Relaxed surfaces of Co2Ni5Sb4Ga4 (C2/m)

Miller indices refer to the conventional cell with roughly a = 12.1 Å, b = 3.9 Å, c = 10.2 Å, beta = 96.0°. A slab's termination, or an adsorbate's site, needn't be the most stable one. Unless it was free, the lattice is the bulk crystal's, which may come from another functional.

A (001) slab with C added as an adsorbate (1 C, 4 Co, 8 Ga, 10 Ni and 8 Sb atoms), relaxed in RPBE with the first 22 atoms held:
31
Lattice="6.4241 0 0 -2.3896 7.4626 0 0 0 23.8907" pbc="T T F"
Sb 2.654 0.848 6.423
Sb 1.459 4.579 6.423
Ga 5.519 1.765 7.083
Ga 4.324 5.497 7.083
Ni 3.5 3.176 7.185
Ni 2.306 6.907 7.185
Co 0.746 0.237 7.984
Co -0.449 3.968 7.984
Ni 3.077 0.984 9.023
Ni 1.882 4.715 9.023
Ga 1 2.376 9.172
Ga -0.195 6.107 9.172
Sb 4.057 3.355 9.634
Sb 2.863 7.086 9.634
Ni 1.061 0.339 10.695
Ni -0.134 4.07 10.695
Sb 3.294 1.055 11.756
Sb 2.099 4.786 11.756
Ga -0.073 2.034 12.219
Ga -1.268 5.765 12.219
Ni 4.274 3.426 12.367
Ni 3.079 7.157 12.367
Co 0.251 4.075 13.516
Co 1.372 0.738 13.699
C 1.005 2.521 14.059
Ni 2.694 4.888 14.183
Ga 0.734 6.465 14.174
Ga 3.118 2.326 14.427
Ni 5.643 1.972 14.522
Sb 3.516 7.068 15.205
Sb 4.901 4.217 15.433

A (001) slab with C added as an adsorbate (1 C, 4 Co, 8 Ga, 10 Ni and 8 Sb atoms), relaxed in RPBE with the first 22 atoms held:
31
Lattice="6.4241 0 0 -2.3896 7.4626 0 0 0 23.8907" pbc="T T F"
Sb 2.654 0.848 6.423
Sb 1.459 4.579 6.423
Ga 5.519 1.765 7.083
Ga 4.324 5.497 7.083
Ni 3.5 3.176 7.185
Ni 2.306 6.907 7.185
Co 0.746 0.237 7.984
Co -0.449 3.968 7.984
Ni 3.077 0.984 9.023
Ni 1.882 4.715 9.023
Ga 1 2.376 9.172
Ga -0.195 6.107 9.172
Sb 4.057 3.355 9.634
Sb 2.863 7.086 9.634
Ni 1.061 0.339 10.695
Ni -0.134 4.07 10.695
Sb 3.294 1.055 11.756
Sb 2.099 4.786 11.756
Ga -0.073 2.034 12.219
Ga -1.268 5.765 12.219
Ni 4.274 3.426 12.367
Ni 3.079 7.157 12.367
Co 1.31 0.37 13.43
Co 0.151 4.183 13.551
Ni 3.402 5.31 14.108
Ni 3.831 1.239 14.2
C 1.715 4.612 14.314
Ga 1.802 2.494 14.382
Ga 0.696 6.469 14.361
Sb 5.929 0.162 15.215
Sb 4.723 3.39 15.163

A (001) slab (4 Co, 8 Ga, 10 Ni and 8 Sb atoms), relaxed in RPBE with the first 22 atoms held:
30
Lattice="6.4241 0 0 -2.3896 7.4626 0 0 0 23.8907" pbc="T T F"
Sb 2.654 0.848 6.423
Sb 1.459 4.579 6.423
Ga 5.519 1.765 7.083
Ga 4.324 5.497 7.083
Ni 3.5 3.176 7.185
Ni 2.306 6.907 7.185
Co 0.746 0.237 7.984
Co -0.449 3.968 7.984
Ni 3.077 0.984 9.023
Ni 1.882 4.715 9.023
Ga 1 2.376 9.172
Ga -0.195 6.107 9.172
Sb 4.057 3.355 9.634
Sb 2.863 7.086 9.634
Ni 1.061 0.339 10.695
Ni -0.134 4.07 10.695
Sb 3.294 1.055 11.756
Sb 2.099 4.786 11.756
Ga -0.073 2.034 12.219
Ga -1.268 5.765 12.219
Ni 4.274 3.426 12.367
Ni 3.079 7.157 12.367
Co 1.376 0.441 13.404
Co 0.181 4.171 13.404
Ni 3.863 1.234 14.198
Ni 2.667 4.966 14.199
Ga 1.841 2.645 14.299
Ga 0.645 6.377 14.299
Sb 4.701 3.56 14.97
Sb 3.506 7.291 14.97
